Relaxed point defects in AgSiZnCuTe4 (I-4)

Each is one defect in a periodic cell, named by the atoms that it adds and removes. Nearby atoms may have rearranged, and its site needn't be the most stable one. Unless it was free, the lattice is the bulk crystal's, which may come from another functional.

Zn in place of one Te atom (Ag6Cu6Si6Te23Zn7, charge -3, atomic moments summing to 0.5 μB), relaxed in r2SCAN+rVV10:
48
Lattice="3.077 -9.2309 -5.8515 3.077 9.2309 -5.8515 9.2309 -3.077 5.8515" pbc="T T T"
Ag 6.183 0.035 -11.613
Zn 6.14 -3.152 -8.733
Cu 9.193 0.039 -8.672
Zn 6.031 3.044 -8.533
Te 4.797 -4.932 -7.374
Te 7.603 -1.499 -7.344
Te 4.548 1.274 -7.254
Si 6.284 -6.61 -5.903
Si 6.096 -0.162 -5.76
Si 12.26 -0.016 -5.792
Ag 9.119 -3.121 -5.706
Ag 3.08 3.056 -5.742
Ag 8.77 2.792 -5.025
Te 4.618 -1.835 -4.513
Te 4.829 4.765 -4.39
Te 7.435 -4.8 -4.342
Te 13.717 -4.669 -4.285
Te 10.805 -1.416 -4.282
Te 4.593 -7.576 -4.117
Zn 7.031 1.139 -4.097
Zn 9.256 0.617 -3.307
Cu 6.704 3.408 -3.311
Zn 3.322 -0.017 -3.159
Zn 9.076 -6.194 -2.907
Cu 6.13 -3.107 -2.854
Cu 12.192 -3.108 -2.919
Te 5.132 1.605 -2.203
Te 7.919 -1.55 -1.798
Te 10.745 -10.566 -1.47
Te 10.648 -4.6 -1.508
Te 1.722 -1.487 -1.533
Te 10.779 1.739 -1.406
Te 7.824 4.663 -1.434
Te 7.619 -7.761 -1.289
Te 4.609 -4.555 -1.325
Ag 12.18 -6.484 -0.171
Ag 6.231 -0.02 -0.227
Si 9.142 -3.076 -0.113
Si 3.136 -2.955 -0.017
Si 9.234 3.125 0.032
Te 7.765 -4.568 1.497
Te 10.58 -1.682 1.498
Te 4.538 -1.425 1.489
Te 7.761 1.618 1.47
Te 10.57 -7.782 1.641
Zn 6.215 -2.963 2.891
Cu 9.238 0.043 2.863
Cu 9.262 -6.007 3.019

Zn in place of one Ag atom (Ag5Cu6Si6Te24Zn7, charge +1), relaxed in r2SCAN+rVV10:
48
Lattice="3.077 -9.2309 -5.8515 3.077 9.2309 -5.8515 9.2309 -3.077 5.8515" pbc="T T T"
Zn 6.176 -3.07 -8.781
Cu 9.204 -0.011 -8.784
Zn 6.114 3.074 -8.758
Te 4.668 -4.74 -7.388
Te 4.663 1.399 -7.351
Te 7.628 -1.418 -7.338
Si 6.139 -6.171 -5.901
Ag 3.079 3.088 -5.858
Ag 9.202 -3.117 -5.831
Si 6.143 -0.004 -5.843
Si 12.306 -0.025 -5.823
Si 6.148 6.16 -5.815
Te 4.684 -7.672 -4.38
Te 13.78 -4.622 -4.387
Te 7.563 1.483 -4.352
Te 7.511 -4.719 -4.327
Te 4.73 -1.484 -4.335
Te 10.881 -1.498 -4.339
Te 4.74 4.671 -4.332
Zn 9.232 -6.151 -2.932
Cu 6.146 -3.08 -2.919
Cu 12.322 -3.075 -2.939
Zn 3.078 0.028 -2.945
Zn 9.213 -0.004 -2.94
Cu 6.162 3.074 -2.925
Te 10.758 -10.7 -1.477
Te 7.783 -7.863 -1.532
Te 4.519 -4.466 -1.513
Te 10.719 -4.492 -1.53
Te 7.75 -1.671 -1.52
Te 1.556 -1.611 -1.468
Te 4.571 1.655 -1.51
Te 10.718 1.66 -1.533
Te 7.752 4.49 -1.512
Ag 6.155 -6.17 -0.034
Ag 12.307 -6.158 -0.003
Si 9.245 -3.075 -0.027
Zn 0.008 0.004 -0.003
Ag 6.192 0.008 0.023
Si 9.26 3.082 -0.045
Te 10.638 -7.747 1.514
Te 7.833 -4.571 1.467
Te 4.501 -1.588 1.527
Te 10.645 -1.593 1.492
Te 7.866 1.634 1.518
Cu 9.235 -6.134 2.931
Zn 6.168 -3.117 2.897
Cu 9.236 -0.022 2.922

Zn in place of one Si atom (Ag6Cu6Si5Te24Zn7, charge -2), relaxed in r2SCAN+rVV10:
48
Lattice="3.077 -9.2309 -5.8515 3.077 9.2309 -5.8515 9.2309 -3.077 5.8515" pbc="T T T"
Ag 6.126 0.007 -11.645
Zn 6.242 -3.055 -8.774
Zn 6.049 3.057 -8.781
Te 4.692 -4.724 -7.38
Te 7.664 -1.424 -7.415
Te 4.636 1.419 -7.415
Si 6.142 -6.159 -5.861
Ag 9.172 -3.069 -5.876
Ag 3.101 -3.045 -5.851
Zn 6.15 -0.01 -5.855
Si 12.269 0.011 -5.864
Ag 3.104 3.029 -5.861
Si 6.161 6.107 -5.854
Ag 9.234 3.045 -5.795
Te 10.834 -1.441 -4.376
Te 4.745 -7.614 -4.323
Te 7.543 -4.674 -4.331
Te 13.701 -4.684 -4.286
Te 4.718 -1.517 -4.294
Te 7.578 1.498 -4.292
Te 4.764 4.637 -4.34
Cu 6.175 -9.282 -2.977
Cu 12.27 -3.012 -2.968
Zn 9.226 -6.141 -2.929
Cu 6.105 -3.102 -2.886
Zn 3.088 -0.098 -2.929
Zn 9.216 0.089 -2.935
Cu 6.208 3.091 -2.883
Cu 12.314 3.068 -2.916
Te 10.703 -10.632 -1.502
Te 7.732 -7.821 -1.549
Te 4.53 -4.553 -1.503
Te 10.714 -4.467 -1.529
Te 7.783 -1.689 -1.547
Te 4.532 1.676 -1.536
Te 10.74 1.666 -1.457
Te 7.774 4.524 -1.469
Te 1.571 -1.683 -1.447
Ag 6.189 0.013 -0.066
Si 9.246 -3.067 -0.002
Si 9.257 3.097 0.002
Te 4.533 -1.615 1.447
Te 10.62 -7.722 1.453
Te 7.839 -4.55 1.51
Te 10.653 -1.615 1.542
Te 7.824 1.608 1.495
Zn 6.161 -3.076 2.913
Cu 9.238 0.006 2.929

Si in place of one Te atom (Ag6Cu6Si7Te23Zn6, charge -2), relaxed in r2SCAN+rVV10:
48
Lattice="3.077 -9.2309 -5.8515 3.077 9.2309 -5.8515 9.2309 -3.077 5.8515" pbc="T T T"
Ag 6.163 -0.006 -11.693
Zn 6.196 -3.031 -8.758
Cu 9.229 -0.024 -8.745
Zn 6.115 3.08 -8.727
Te 4.705 -4.76 -7.381
Te 7.618 -1.384 -7.295
Te 4.704 1.377 -7.32
Si 6.163 -6.208 -5.864
Ag 3.11 -3.086 -5.856
Si 12.297 -0.019 -5.854
Ag 3.104 3.091 -5.868
Ag 9.258 -3.053 -5.831
Si 6.313 0.177 -5.674
Ag 9.019 2.885 -5.665
Te 4.782 -1.479 -4.385
Te 4.724 -7.628 -4.301
Te 7.543 -4.682 -4.341
Te 13.709 -4.677 -4.329
Te 10.903 -1.439 -4.294
Si 7.506 1.548 -4.294
Te 4.762 4.702 -4.332
Zn 9.027 0.178 -3.194
Cu 6.275 3.005 -3.08
Zn 3.156 -0.012 -2.964
Zn 9.208 -6.171 -2.938
Cu 6.154 -3.052 -2.896
Cu 12.312 -3.069 -2.893
Cu 12.287 3.06 -2.909
Te 7.829 -1.648 -1.561
Te 4.618 1.715 -1.582
Te 10.71 -10.652 -1.529
Te 7.732 -7.806 -1.477
Te 4.576 -4.498 -1.489
Te 10.697 -4.512 -1.509
Te 1.616 -1.651 -1.536
Te 10.672 1.625 -1.526
Te 7.741 4.482 -1.515
Ag 6.179 -0.009 -0.068
Si 3.084 -3.075 -0.017
Si 9.205 -3.096 -0.006
Si 9.255 3.076 -0.031
Te 10.644 -7.752 1.498
Te 7.787 -4.623 1.459
Te 4.503 -1.581 1.489
Te 10.656 -1.625 1.499
Te 7.827 1.604 1.491
Zn 6.16 -3.115 2.892
Cu 9.247 -0.008 2.903

Si in place of one Te atom (Ag6Cu6Si7Te23Zn6, charge -1, atomic moments summing to 0.5 μB), loosely relaxed in r2SCAN+rVV10:
48
Lattice="3.077 -9.2309 -5.8515 3.077 9.2309 -5.8515 9.2309 -3.077 5.8515" pbc="T T T"
Zn 6.171 -3.037 -8.767
Cu 9.243 -0.014 -8.764
Zn 6.134 3.058 -8.753
Te 4.706 -4.759 -7.377
Te 7.637 -1.397 -7.331
Te 4.702 1.368 -7.348
Si 6.205 -6.176 -5.886
Ag 3.108 3.088 -5.887
Ag 3.082 -9.226 -5.85
Ag 3.11 -3.092 -5.843
Ag 9.254 -3.055 -5.832
Si 12.29 -0.013 -5.831
Si 6.286 0.117 -5.748
Ag 9.015 2.965 -5.602
Te 4.798 -1.472 -4.365
Te 4.769 -7.625 -4.348
Te 7.565 -4.682 -4.331
Te 13.71 -4.677 -4.345
Te 10.907 -1.465 -4.294
Si 7.487 1.46 -4.298
Te 4.754 4.707 -4.344
Zn 9.067 0.129 -3.188
Cu 6.312 3.026 -3.136
Zn 3.133 -0.004 -2.975
Zn 9.188 -6.184 -2.889
Cu 6.143 -3.083 -2.889
Cu 12.311 -3.094 -2.898
Cu 12.287 3.058 -2.899
Zn 9.224 6.154 -2.927
Te 7.803 -1.659 -1.565
Te 4.638 1.708 -1.614
Te 10.7 -10.621 -1.518
Te 4.561 -4.517 -1.469
Te 10.7 -4.516 -1.495
Te 1.617 -1.647 -1.54
Te 10.659 1.626 -1.528
Te 7.738 4.489 -1.516
Te 7.674 -7.804 -1.412
Ag 6.185 0.002 -0.059
Si 3.076 -3.057 -0.012
Si 9.216 -3.079 -0.014
Si 9.236 3.073 -0.024
Te 10.644 -7.754 1.518
Te 7.808 -4.565 1.507
Te 4.509 -1.573 1.484
Te 10.655 -1.605 1.491
Te 7.812 1.607 1.514
Cu 9.25 -0.005 2.905

Si in place of one Ag atom (Ag5Cu6Si7Te24Zn6, charge +3), relaxed in r2SCAN+rVV10:
48
Lattice="3.077 -9.2309 -5.8515 3.077 9.2309 -5.8515 9.2309 -3.077 5.8515" pbc="T T T"
Cu 9.177 -0.021 -8.765
Zn 6.253 -3.073 -8.73
Zn 6.03 3.089 -8.703
Te 4.656 -4.732 -7.411
Te 7.638 -1.412 -7.286
Te 4.635 1.388 -7.327
Si 6.159 -6.165 -5.969
Ag 9.167 -3.155 -5.789
Si 6.122 -0.004 -5.822
Si 12.279 -0.013 -5.756
Si 6.165 6.15 -5.741
Te 4.65 -7.695 -4.39
Te 13.816 -4.608 -4.395
Te 7.568 1.496 -4.382
Te 7.444 -4.763 -4.293
Te 4.715 -1.498 -4.323
Te 10.863 -1.516 -4.329
Te 4.736 4.65 -4.317
Cu 12.349 -3.075 -2.971
Zn 9.192 0.005 -2.962
Zn 3.108 0.106 -3.009
Zn 9.233 6.027 -2.992
Zn 9.242 -6.138 -2.945
Cu 6.144 -3.063 -2.902
Cu 6.178 3.057 -2.935
Te 7.823 -7.897 -1.551
Te 10.747 -4.501 -1.56
Te 10.734 1.663 -1.572
Te 10.786 -10.746 -1.452
Te 4.478 -4.421 -1.522
Te 7.752 -1.657 -1.528
Te 1.546 -1.562 -1.453
Te 4.611 1.635 -1.503
Te 7.725 4.489 -1.495
Ag 6.145 -6.179 -0.081
Si 9.267 -3.065 -0.072
Si 9.257 3.055 -0.104
Ag 12.312 -6.152 -0.012
Si 0.014 -0.003 0.008
Ag 12.294 0.034 -0.013
Ag 6.233 0.003 0.053
Te 7.842 -4.578 1.401
Te 10.636 -7.715 1.524
Te 10.631 -1.578 1.466
Te 7.905 1.656 1.542
Te 4.52 -1.569 1.56
Cu 9.226 -6.072 2.931
Cu 9.235 -0.054 2.941

Si in place of one Ag atom (Ag5Cu6Si7Te24Zn6, charge +2, atomic moments summing to 0.6 μB), relaxed in r2SCAN+rVV10:
48
Lattice="3.077 -9.2309 -5.8515 3.077 9.2309 -5.8515 9.2309 -3.077 5.8515" pbc="T T T"
Zn 6.245 -3.064 -8.763
Cu 9.17 -0.014 -8.809
Zn 6.045 3.073 -8.75
Te 4.67 -4.724 -7.415
Te 7.643 -1.404 -7.312
Te 4.641 1.403 -7.321
Si 6.144 -6.174 -5.957
Ag 9.2 -3.124 -5.818
Si 6.137 -0.003 -5.828
Si 12.204 0.067 -5.803
Ag 9.232 3.062 -5.839
Si 6.243 6.07 -5.789
Te 4.626 -7.706 -4.426
Te 13.82 -4.59 -4.395
Te 7.482 -4.744 -4.343
Te 4.728 -1.505 -4.341
Te 10.861 -1.482 -4.331
Te 7.56 1.477 -4.336
Te 4.76 4.644 -4.324
Cu 12.344 -3.049 -2.963
Zn 3.101 0.039 -2.976
Zn 9.23 -6.132 -2.945
Cu 6.157 -3.084 -2.925
Zn 9.2 -0.005 -2.923
Cu 6.166 3.056 -2.906
Zn 9.243 6.103 -2.944
Te 7.719 -7.809 -1.565
Te 10.729 -4.483 -1.556
Te 10.663 -10.595 -1.451
Te 4.568 -4.53 -1.543
Te 1.675 -1.705 -1.453
Te 7.746 -1.678 -1.509
Te 4.59 1.621 -1.5
Te 10.729 1.654 -1.53
Te 7.746 4.491 -1.504
Si 9.267 3.082 -0.072
Ag 12.304 -6.148 -0.03
Si 9.251 -3.08 -0.029
Ag 12.282 0.006 0.033
Ag 6.225 0.003 0.054
Te 10.623 -7.712 1.502
Te 7.85 -4.565 1.494
Te 4.516 -1.596 1.54
Te 10.619 -1.602 1.523
Te 7.89 1.664 1.531
Cu 9.218 -0.019 2.944
Cu 9.246 -6.119 2.964
Si 9.235 -3.089 5.698

Si in place of one Cu atom (Ag6Cu5Si7Te24Zn6, charge +3), relaxed in r2SCAN+rVV10:
48
Lattice="3.077 -9.2309 -5.8515 3.077 9.2309 -5.8515 9.2309 -3.077 5.8515" pbc="T T T"
Ag 6.162 -0.007 -11.693
Zn 6.032 -3.017 -8.653
Te 4.624 -4.766 -7.36
Te 7.616 -1.352 -7.374
Te 4.654 1.442 -7.442
Ag 9.171 -3.044 -5.877
Si 6.031 -0.007 -5.917
Si 12.287 0.003 -5.856
Si 6.148 -6.041 -5.814
Ag 3.088 3.015 -5.845
Te 4.785 -7.626 -4.399
Te 13.684 -4.67 -4.372
Te 4.759 -1.521 -4.356
Te 10.862 -1.49 -4.376
Te 7.589 1.482 -4.375
Te 7.606 -4.65 -4.317
Te 4.73 4.681 -4.336
Zn 3.088 -6.143 -3.009
Zn 3.033 -0.087 -3.048
Cu 6.148 -9.198 -2.936
Zn 9.215 -6.141 -2.859
Cu 6.189 -3.073 -2.922
Cu 12.276 -3.071 -2.943
Si 6.162 3.062 -2.919
Zn 9.32 -0.05 -2.816
Te 4.595 -4.524 -1.564
Te 10.68 -10.675 -1.477
Te 7.72 -7.823 -1.496
Te 10.722 -4.481 -1.504
Te 1.619 -1.686 -1.473
Te 7.755 -1.666 -1.5
Te 4.56 1.631 -1.487
Te 10.767 1.676 -1.484
Te 7.761 4.505 -1.494
Si 3.195 -3.078 -0.066
Ag 12.274 -6.163 0.009
Ag 6.197 -6.106 0
Si 9.244 -3.086 -0.01
Ag 6.214 -0.015 0.028
Si 9.239 2.954 0.064
Te 10.615 -7.753 1.508
Te 7.852 -4.558 1.523
Te 4.471 -1.561 1.502
Te 10.63 -1.602 1.521
Te 7.79 1.575 1.586
Zn 6.213 -2.992 2.787
Cu 9.268 -6.138 2.933
Cu 9.2 -0.063 2.949

Zn in place of one Cu atom (Ag12Cu11Si12Te48Zn13, charge +1), relaxed in r2SCAN+rVV10:
96
Lattice="-9.2309 -9.2309 -5.8515 9.2309 -9.2309 -5.8515 6.1539 -6.1539 11.703" pbc="T T T"
Te 1.677 -16.863 -10.202
Zn 0.011 -15.392 -8.796
Te 1.475 -19.865 -7.366
Te -4.679 -13.721 -7.356
Te 1.489 -13.723 -7.375
Ag 3.108 -15.357 -5.868
Si 0.038 -12.292 -5.874
Si 6.164 -12.3 -5.857
Ag -9.227 -9.231 -5.851
Ag -3.075 -9.229 -5.849
Te 1.464 -17.029 -4.385
Te -1.459 -13.741 -4.382
Te 4.752 -19.946 -4.349
Te 4.761 -13.783 -4.341
Te -4.748 -10.824 -4.346
Te 1.41 -10.817 -4.342
Te 7.568 -10.828 -4.343
Te -1.407 -7.629 -4.347
Te 4.742 -7.632 -4.345
Zn 3.114 -12.269 -2.971
Zn 3.115 -18.502 -2.88
Zn 0.004 -15.386 -2.924
Cu 6.164 -15.382 -2.922
Zn -3.116 -12.273 -2.883
Zn 9.229 -12.314 -2.931
Cu -6.154 -9.228 -2.927
Cu 0 -9.221 -2.93
Cu 6.146 -9.235 -2.938
Zn -3.071 -6.154 -2.931
Zn 3.079 -6.157 -2.928
Te 4.556 -22.947 -1.507
Te 4.569 -16.794 -1.509
Te 7.758 -13.974 -1.507
Te 1.645 -13.921 -1.466
Te -1.6 -10.623 -1.512
Te 4.564 -10.637 -1.503
Te -4.551 -7.821 -1.517
Te 1.598 -7.82 -1.513
Te 7.745 -7.818 -1.53
Te -1.598 -4.486 -1.513
Si 3.082 -21.542 0.007
Ag 0.026 -18.486 0.024
Ag 6.165 -18.471 0.007
Si 3.096 -15.421 0.027
Si 9.235 -15.383 0.002
Si -3.094 -15.346 0.029
Ag -0.032 -12.278 0.021
Ag 6.152 -12.32 -0.003
Ag 12.3 -12.299 0.002
Si -3.077 -9.216 0.007
Si 3.071 -9.23 -0.004
Si 9.197 -9.245 -0.026
Ag -0.003 -6.154 -0.002
Ag 6.135 -6.187 -0.014
Si 3.073 -3.079 0.003
Te 4.489 -20.061 1.511
Te 1.669 -16.873 1.531
Te 7.826 -16.864 1.506
Te -1.658 -13.9 1.528
Te 4.484 -13.914 1.513
Te 10.647 -13.908 1.507
Te 1.672 -10.708 1.511
Te 7.826 -10.719 1.511
Te -1.664 -7.75 1.515
Te 4.476 -7.756 1.515
Te 1.667 -4.557 1.51
Cu 3.084 -18.475 2.941
Cu 9.24 -18.458 2.919
Zn 0.002 -15.388 2.947
Zn 6.164 -15.394 2.921
Zn 12.31 -15.382 2.929
Cu -3.076 -12.302 2.938
Cu 3.075 -12.311 2.924
Cu 9.233 -12.32 2.924
Zn 6.12 -9.274 2.888
Zn 0.004 -9.231 2.926
Cu 3.064 -6.158 2.926
Te 4.68 -17.055 4.346
Te 10.834 -17.053 4.338
Te 1.482 -13.715 4.344
Te 7.63 -13.719 4.335
Te -1.471 -10.896 4.339
Te 4.67 -10.906 4.347
Te 10.827 -10.91 4.342
Te 1.476 -7.565 4.345
Te 4.663 -4.747 4.338
Te 7.588 -7.613 4.388
Ag 9.237 -15.381 5.836
Si 0.007 -12.3 5.852
Si 6.161 -12.309 5.853
Ag 3.077 -9.228 5.851
Te 1.415 -10.83 7.363
Te 7.561 -10.831 7.367
Te 4.748 -7.63 7.359
Cu 6.151 -9.23 8.777
Te 7.75 -7.826 10.194

One Cu vacancy (Ag12Cu11Si12Te48Zn12, charge -1), relaxed in r2SCAN+rVV10:
95
Lattice="-9.2309 -9.2309 -5.8515 9.2309 -9.2309 -5.8515 6.1539 -6.1539 11.703" pbc="T T T"
Te 1.667 -16.865 -10.19
Zn 0.001 -15.389 -8.751
Te 1.484 -19.883 -7.369
Te -4.642 -13.727 -7.335
Te 1.472 -13.712 -7.337
Si -6.135 -12.303 -5.851
Si 0.042 -18.464 -5.827
Ag 2.994 -15.452 -5.779
Ag -2.987 -15.33 -5.771
Si -0.034 -12.301 -5.829
Si 6.147 -12.316 -5.839
Ag -3.069 -9.223 -5.847
Ag 3.089 -9.219 -5.841
Te 1.418 -10.822 -4.35
Te 4.739 -19.929 -4.338
Te 4.723 -13.787 -4.343
Te -4.725 -10.839 -4.334
Te 7.564 -10.835 -4.338
Te -1.404 -7.621 -4.326
Te 4.761 -7.622 -4.332
Te 1.27 -16.956 -4.243
Te -1.259 -13.815 -4.244
Zn 3.052 -18.407 -2.981
Zn -3.036 -12.368 -2.976
Cu 6.145 -15.387 -2.936
Zn 3.018 -12.346 -2.873
Zn 9.241 -12.317 -2.931
Cu -6.143 -9.232 -2.923
Cu -0.001 -9.242 -2.916
Cu 6.165 -9.229 -2.91
Zn -3.092 -6.155 -2.914
Zn 3.091 -6.135 -2.921
Te -1.557 -16.647 -1.609
Te 1.574 -14.126 -1.608
Te 4.552 -22.949 -1.511
Te 4.568 -16.804 -1.499
Te 7.756 -13.985 -1.52
Te -1.6 -10.661 -1.507
Te 4.54 -10.646 -1.526
Te -4.572 -7.811 -1.484
Te 1.612 -7.821 -1.517
Te 7.763 -7.832 -1.485
Te -1.602 -4.485 -1.51
Ag -0.053 -18.379 -0.079
Ag 0.068 -12.397 -0.078
Si 3.078 -21.525 -0.003
Ag 6.167 -18.472 0.005
Si 3.084 -15.352 -0.02
Si 9.236 -15.39 -0.004
Ag 6.155 -12.302 -0.017
Si -3.073 -9.241 -0.008
Si 3.094 -9.226 0.003
Ag -0.001 -6.163 -0.007
Ag -0.001 -0.006 -0.002
Te 4.497 -20.068 1.519
Te 1.682 -16.862 1.486
Te 7.831 -16.862 1.517
Te -1.67 -13.916 1.49
Te 4.501 -13.899 1.511
Te 10.635 -13.911 1.518
Te 1.663 -10.728 1.473
Te 7.819 -10.718 1.496
Te -1.667 -7.763 1.508
Te 4.511 -7.763 1.51
Te 1.676 -4.559 1.497
Cu 3.076 -18.458 2.919
Cu 9.223 -18.47 2.942
Zn 0.013 -15.39 2.902
Zn 6.162 -15.375 2.928
Zn 12.31 -15.394 2.923
Cu -3.079 -12.318 2.91
Cu 3.086 -12.293 2.919
Cu 9.238 -12.293 2.934
Zn 0.01 -9.25 2.909
Cu 3.088 -6.163 2.917
Zn 6.225 -9.19 2.976
Te 10.833 -17.053 4.346
Te 4.677 -17.039 4.331
Te 1.485 -13.714 4.335
Te -1.476 -10.909 4.333
Te 4.7 -10.886 4.332
Te 10.84 -10.876 4.342
Te 1.482 -7.573 4.331
Te 4.672 -4.744 4.348
Te 7.637 -13.708 4.352
Ag 3.08 -9.242 5.849
Si 6.162 -6.189 5.827
Si 0.001 -12.315 5.85
Si 6.158 -12.295 5.861
Ag 3.078 -3.084 5.859
Te 7.588 -10.807 7.343
Te 1.403 -10.831 7.362
Te 4.743 -7.639 7.364
Cu 6.161 -9.235 8.777
Te 7.768 -7.821 10.189

Cu in place of one Zn atom (Ag12Cu13Si12Te48Zn11, charge -1), relaxed in r2SCAN+rVV10:
96
Lattice="-9.2309 -9.2309 -5.8515 9.2309 -9.2309 -5.8515 6.1539 -6.1539 11.703" pbc="T T T"
Ag 0.03 -18.431 -11.681
Te 1.629 -16.812 -10.141
Cu -0.002 -15.386 -8.782
Te 1.468 -19.857 -7.358
Te -1.433 -17.011 -7.418
Te 1.424 -13.753 -7.417
Te -4.664 -13.714 -7.363
Ag 3.049 -15.348 -5.881
Si -6.149 -12.308 -5.857
Si 0.038 -12.325 -5.879
Si 6.155 -12.297 -5.845
Ag 3.08 -9.226 -5.845
Te 1.404 -16.983 -4.363
Te -1.402 -13.782 -4.362
Te 4.74 -19.938 -4.34
Te 4.743 -13.786 -4.347
Te -4.749 -10.834 -4.339
Te 1.409 -10.83 -4.34
Te 7.56 -10.813 -4.342
Te -1.414 -7.628 -4.341
Te 4.753 -7.626 -4.35
Cu -6.174 -9.215 -2.955
Zn 3.057 -18.454 -2.935
Cu -0.002 -15.385 -2.942
Cu 6.149 -15.385 -2.926
Zn -3.067 -12.319 -2.943
Zn 3.076 -12.307 -2.931
Zn 9.229 -12.29 -2.923
Cu -0.002 -9.231 -2.928
Cu 6.166 -9.211 -2.901
Zn -3.094 -6.153 -2.927
Zn 3.094 -6.158 -2.93
Te 4.546 -22.937 -1.492
Te -1.603 -16.788 -1.515
Te 4.55 -16.797 -1.51
Te 1.596 -13.977 -1.517
Te 7.753 -13.973 -1.514
Te -1.605 -10.64 -1.512
Te 4.554 -10.637 -1.515
Te -4.571 -7.823 -1.512
Te 1.602 -7.82 -1.512
Te -1.608 -4.486 -1.511
Si 3.095 -21.491 0.027
Ag 6.119 -18.485 0.023
Si -3.079 -15.379 0
Si 3.072 -15.385 -0.002
Si 9.223 -15.385 0.005
Ag -0.003 -12.311 -0.001
Ag 6.151 -12.305 -0.001
Ag 12.294 -12.3 -0.007
Si -3.087 -9.226 -0.003
Si 3.079 -9.231 0.001
Si 9.189 -9.201 -0.027
Ag -0.005 -6.156 -0.002
Ag 6.179 -6.186 -0.024
Te 1.671 -16.868 1.51
Te 7.824 -16.876 1.508
Te -1.671 -13.907 1.515
Te 4.488 -13.914 1.506
Te 10.636 -13.907 1.511
Te 1.667 -10.709 1.51
Te 7.822 -10.709 1.507
Te -1.67 -7.759 1.513
Te 4.486 -7.752 1.508
Te 1.661 -4.548 1.508
Te 4.526 -20.107 1.561
Cu 3.096 -18.479 2.902
Zn 0.007 -15.389 2.927
Zn 6.152 -15.404 2.923
Zn 12.306 -15.368 2.944
Cu -3.083 -12.307 2.936
Cu 3.077 -12.312 2.924
Cu 9.226 -12.307 2.925
Zn -0.01 -9.246 2.937
Zn 6.157 -9.237 2.918
Cu 3.07 -6.154 2.922
Cu 9.212 -18.479 2.955
Te 4.678 -17.059 4.346
Te 10.828 -17.054 4.339
Te 1.476 -13.715 4.341
Te 7.625 -13.721 4.336
Te 4.676 -10.899 4.341
Te 10.824 -10.896 4.335
Te 1.471 -7.562 4.34
Te 4.673 -4.74 4.337
Te -1.48 -10.903 4.356
Ag 3.076 -15.392 5.845
Ag 9.228 -9.229 5.848
Si -0.023 -12.341 5.879
Si 6.155 -12.309 5.853
Ag 3.068 -9.237 5.859
Te 1.397 -10.832 7.36
Te 7.562 -10.832 7.365
Te 4.736 -7.621 7.362
Cu 6.147 -9.228 8.776
Te 7.748 -7.819 10.194
